Relaxed structures: P42/nmc ZrO2(100) on I23 Bi12SiO20(110)

4 cells of ZrO2(100) on 1 of Bi12SiO20(110), with [02-1] along [1-1-1]; the film is strained by −1.0% and −3.2% in the plane and +1.2% along its normal. The learned potential PET-MAD placed the film on the substrate, for up to three pairs of terminations. DFT then relaxed up to 6 Å on each side of the interface, with the rest of the substrate held and the rest of the film rigid, and the same atoms of each slab alone.

The interface (36 Bi, 148 O, 3 Si and 44 Zr atoms), relaxed in r2SCAN+rVV10:
231
Lattice="8.7209 0 0 -2.907 8.2222 0 0 0 56" pbc="T T F"
Bi 3.47 3.193 7.61
O 1.594 1.888 7.903
O 2.06 4.567 8.209
O 1.916 7.924 8.293
O -1.049 3.575 8.428
Bi 2.667 0.115 8.761
Bi 6.585 5.397 8.805
O 4.858 4.258 8.954
O 3.645 1.928 9.4
Bi 0.708 3.273 9.416
Bi 2.714 6.467 9.531
O 5.262 7.287 9.668
Bi 5.87 1.79 9.895
O 0.634 5.914 10.052
O 1.657 0.064 10.821
O 8.099 1.466 10.93
O 6.916 5.017 10.89
Si 5.796 8.161 10.923
O 2.391 8.221 10.99
O 5.286 2.652 11.764
Bi -0.099 6.056 11.985
Bi 5.056 4.82 12.06
Bi 2.805 1.995 12.293
O 5.399 7.436 12.343
O 0.613 4.079 12.559
O 2.278 6.166 12.807
Bi 2.863 8.155 13.102
Bi -0.752 2.686 13.309
O 3.639 0.459 13.456
O 6.441 4.747 13.644
O 1.147 1.623 13.748
O 3.534 3.505 13.695
Bi -1.986 7.75 14.449
Bi 2.155 4.822 14.547
O 4.054 5.734 15.248
O 7.941 0.389 15.301
O -0.579 3.543 15.352
O 2.127 7.695 15.54
Bi 5.69 4.297 15.687
Bi 3.827 1.306 15.893
O 2.127 0.138 16.213
O 6.546 6.062 16.401
O 2.357 3.333 16.711
Bi 3.828 7.388 16.711
Bi -0.044 2.27 16.918
Bi -0.044 6.019 17.034
O 6.546 1.701 17.196
O 4.054 0.866 18.058
O -0.535 4.111 18.058
Si 2.907 4.111 18.058
O 4.557 4.111 18.058
O 2.357 5.667 18.058
O -0.579 6.739 18.92
Bi 5.69 1.965 19.082
Bi 2.155 0.715 19.198
O 2.357 3.333 19.405
Bi 5.69 6.071 19.405
O 3.534 8.193 19.715
O -0.579 2.051 19.903
Bi -0.044 4.044 20.223
Bi 2.155 6.797 20.429
O 6.546 4.57 20.576
O 3.534 0.635 20.765
O -2.28 7.616 20.816
O 4.054 5.734 20.868
Bi 3.828 3.639 21.569
Bi 7.969 0.711 21.667
O 1.147 1.623 22.369
O 2.127 4.5 22.421
O 2.328 7.654 22.472
O -0.78 3.584 22.66
Bi 2.783 0.186 22.808
Bi 6.734 5.417 23.014
O 5.078 4.187 23.333
O 3.559 1.932 23.654
O 5.136 7.36 23.712
Bi 0.93 3.239 23.812
Bi 2.82 6.397 24.066
Bi 5.721 1.872 24.166
O 0.686 5.989 24.345
O 8.13 1.537 24.882
O -1.371 8.168 24.914
Si 5.715 8.205 25.001
O -1.706 5.037 25.201
O 2.426 8.14 25.391
O 5.478 2.652 26.063
Bi -0.348 6.365 26.123
Bi 5.041 4.853 26.443
O 5.239 7.527 26.397
Bi 2.91 1.569 26.746
O 0.574 4.555 26.941
O 3.325 3.591 27.09
Bi -0.889 2.885 27.206
Bi 6.213 0.045 27.522
O 1.169 2.053 28.004
O 6.482 4.543 27.977
O 3.985 0.303 28.125
O 3.392 6.235 28.105
Bi 1.995 4.426 28.528
O 7.448 2.294 29.28
O 1.599 0.048 30.138
O 6.002 0.101 30.135
O 2.919 2.178 30.067
O 0.029 4.158 30.148
Zr 6.484 4.225 30.094
O 4.375 4.265 30.078
O 1.489 6.325 30.129
O 5.798 6.301 30.132
Zr 3.641 0.037 30.206
Zr 0.768 1.96 30.152
Zr 3.717 6.256 30.346
O -0.178 1 31.709
O 5.848 2.944 31.666
Zr 3.633 3.098 31.756
Zr 0.696 5.158 31.817
Zr -2.155 7.211 31.824
O 4.269 0.971 31.937
O 1.411 2.965 31.921
O -1.561 5.089 31.898
O 2.824 5.083 31.923
Zr 6.489 1.007 31.961
O -0.05 7.102 32.004
O 4.334 7.13 32.08
O 1.534 0.252 33.681
O 7.391 2.249 33.709
O 3.058 2.292 33.747
O 0.136 4.341 33.728
O 4.537 4.296 33.674
Zr 3.623 0.055 33.768
O 5.901 0.231 33.756
Zr 0.773 2.156 33.751
Zr 6.594 4.203 33.754
Zr 3.654 6.175 33.804
O 1.608 6.385 33.816
O 6.015 6.364 33.772
O -0.086 0.928 35.56
O 4.269 0.917 35.56
Zr 6.565 1.084 35.56
O 1.362 2.972 35.56
O 5.728 2.983 35.56
Zr 3.658 3.139 35.56
O -1.545 5.028 35.56
O 2.821 5.039 35.56
Zr 0.751 5.195 35.56
O -0.086 7.094 35.56
O 4.269 7.083 35.56
Zr -2.156 7.25 35.56
Zr 3.667 0.064 37.38
O 1.597 0.218 37.379
O 5.967 0.227 37.38
Zr 0.76 2.119 37.38
O 3.06 2.283 37.38
O 7.411 2.274 37.379
Zr 6.574 4.175 37.38
O 0.153 4.338 37.38
O 4.504 4.33 37.379
Zr 3.667 6.23 37.38
O 1.597 6.385 37.379
O 5.967 6.394 37.38
O -0.086 0.928 39.199
O 4.269 0.917 39.199
Zr 6.565 1.084 39.199
O 1.362 2.972 39.199
O 5.728 2.983 39.199
Zr 3.658 3.139 39.199
O -1.545 5.028 39.199
O 2.821 5.039 39.199
Zr 0.751 5.195 39.199
O -0.086 7.094 39.199
O 4.269 7.083 39.199
Zr -2.156 7.25 39.199
Zr 3.667 0.064 41.02
O 1.597 0.218 41.019
O 5.967 0.227 41.019
Zr 0.76 2.119 41.02
O 3.06 2.283 41.019
O 7.411 2.274 41.019
Zr 6.574 4.175 41.02
O 0.153 4.338 41.019
O 4.504 4.33 41.019
Zr 3.667 6.23 41.02
O 1.597 6.385 41.019
O 5.967 6.394 41.019
O -0.086 0.928 42.839
O 4.269 0.917 42.839
Zr 6.565 1.084 42.839
O 1.362 2.972 42.839
O 5.728 2.983 42.839
Zr 3.658 3.139 42.839
O -1.545 5.028 42.839
O 2.821 5.039 42.839
Zr 0.751 5.195 42.839
O -0.086 7.094 42.839
O 4.269 7.083 42.839
Zr -2.156 7.25 42.839
Zr 3.644 0.033 44.563
O 1.62 0.254 44.583
Zr 0.738 2.089 44.563
O 7.434 2.309 44.583
Zr 6.551 4.144 44.563
O 4.527 4.365 44.583
Zr 3.644 6.2 44.563
O 1.62 6.42 44.583
O 5.985 0.259 44.69
O 3.078 2.314 44.69
O 0.171 4.37 44.69
O 5.985 6.425 44.69
O -0.182 0.787 46.505
O 4.181 0.792 46.482
O 1.274 2.848 46.482
O 5.631 2.842 46.505
O -1.633 4.903 46.482
O 2.725 4.898 46.505
O -0.182 6.953 46.505
O 4.181 6.959 46.482
Zr 6.404 0.852 46.723
Zr 3.497 2.907 46.723
Zr 0.59 4.963 46.723
Zr -2.317 7.018 46.723
Zr 0.571 1.854 48.08
Zr 6.385 3.909 48.08
Zr 3.478 5.965 48.08
Zr 0.571 8.021 48.08
O 2.774 1.886 48.338
O -0.133 3.942 48.338
O 5.681 5.997 48.338
O 2.774 8.053 48.338
O 7.189 1.96 48.396
O 4.282 4.015 48.396
O 1.375 6.071 48.396
O -1.532 8.127 48.396

The strained slab of P42/nmc ZrO2(100) alone (88 O and 44 Zr atoms), relaxed in r2SCAN+rVV10:
132
Lattice="8.7209 0 0 -2.907 8.2222 0 0 0 32" pbc="T T F"
O 7.181 1.949 6.815
O 4.274 4.005 6.815
O 1.367 6.06 6.815
O -1.539 8.116 6.815
O 2.772 1.88 6.867
O -0.135 3.936 6.867
O 5.679 5.991 6.868
O 2.772 8.047 6.867
Zr 0.573 1.853 7.117
Zr 6.387 3.909 7.117
Zr 3.48 5.964 7.117
Zr 0.573 8.02 7.117
Zr 6.407 0.854 8.48
Zr 3.5 2.909 8.48
Zr 0.593 4.964 8.48
Zr -2.314 7.02 8.48
O -0.175 0.795 8.701
O 4.19 0.802 8.71
O 1.283 2.857 8.71
O 5.638 2.851 8.701
O -1.624 4.913 8.71
O 2.732 4.906 8.701
O -0.175 6.962 8.701
O 4.19 6.969 8.71
O 5.977 0.245 10.509
O 3.069 2.3 10.509
O 0.163 4.356 10.509
O 5.977 6.411 10.509
Zr 3.641 0.027 10.625
O 1.61 0.238 10.609
Zr 0.734 2.083 10.625
O 7.424 2.293 10.609
Zr 6.548 4.138 10.625
O 4.517 4.349 10.609
Zr 3.641 6.194 10.625
O 1.61 6.405 10.609
O -0.088 0.92 12.361
O 4.266 0.909 12.361
Zr 6.563 1.077 12.361
O 1.359 2.965 12.361
O 5.726 2.976 12.361
Zr 3.656 3.132 12.361
O -1.548 5.021 12.361
O 2.819 5.031 12.361
Zr 0.749 5.188 12.361
O -0.088 7.087 12.361
O 4.266 7.076 12.361
Zr -2.158 7.243 12.361
Zr 3.665 0.057 14.181
O 1.595 0.211 14.18
O 5.965 0.22 14.181
Zr 0.758 2.112 14.181
O 3.058 2.275 14.181
O 7.409 2.267 14.18
Zr 6.572 4.168 14.181
O 0.151 4.331 14.181
O 4.502 4.322 14.18
Zr 3.665 6.223 14.181
O 1.595 6.378 14.18
O 5.965 6.386 14.181
O -0.088 0.92 16
O 4.266 0.909 16
Zr 6.563 1.077 16
O 1.359 2.965 16
O 5.726 2.976 16
Zr 3.656 3.132 16
O -1.548 5.021 16
O 2.819 5.031 16
Zr 0.749 5.188 16
O -0.088 7.087 16
O 4.266 7.076 16
Zr -2.158 7.243 16
Zr 3.665 0.057 17.82
O 1.595 0.211 17.82
O 5.965 0.22 17.82
Zr 0.758 2.112 17.82
O 3.058 2.275 17.82
O 7.409 2.267 17.82
Zr 6.572 4.168 17.82
O 0.151 4.331 17.82
O 4.502 4.322 17.82
Zr 3.665 6.223 17.82
O 1.595 6.378 17.82
O 5.965 6.386 17.82
O -0.088 0.92 19.639
O 4.266 0.909 19.64
Zr 6.563 1.077 19.639
O 1.359 2.965 19.64
O 5.726 2.976 19.639
Zr 3.656 3.132 19.639
O -1.548 5.021 19.64
O 2.819 5.031 19.639
Zr 0.749 5.188 19.639
O -0.088 7.087 19.639
O 4.266 7.076 19.64
Zr -2.158 7.243 19.639
Zr 3.642 0.026 21.363
O 1.618 0.246 21.383
Zr 0.735 2.082 21.363
O 7.431 2.302 21.383
Zr 6.549 4.137 21.363
O 4.525 4.357 21.383
Zr 3.642 6.193 21.363
O 1.618 6.413 21.383
O 5.982 0.251 21.491
O 3.075 2.307 21.491
O 0.168 4.362 21.491
O 5.982 6.418 21.491
O -0.185 0.78 23.306
O 4.179 0.785 23.283
O 1.272 2.841 23.283
O 5.629 2.835 23.306
O -1.635 4.896 23.283
O 2.722 4.891 23.306
O -0.185 6.946 23.306
O 4.179 6.952 23.283
Zr 6.401 0.844 23.523
Zr 3.494 2.9 23.523
Zr 0.587 4.955 23.523
Zr -2.32 7.011 23.523
Zr 0.568 1.847 24.881
Zr 6.382 3.902 24.881
Zr 3.475 5.958 24.881
Zr 0.569 8.013 24.881
O 2.772 1.879 25.139
O -0.135 3.935 25.139
O 5.679 5.99 25.139
O 2.772 8.046 25.139
O 7.186 1.953 25.197
O 4.279 4.008 25.197
O 1.372 6.064 25.197
O -1.535 8.119 25.197
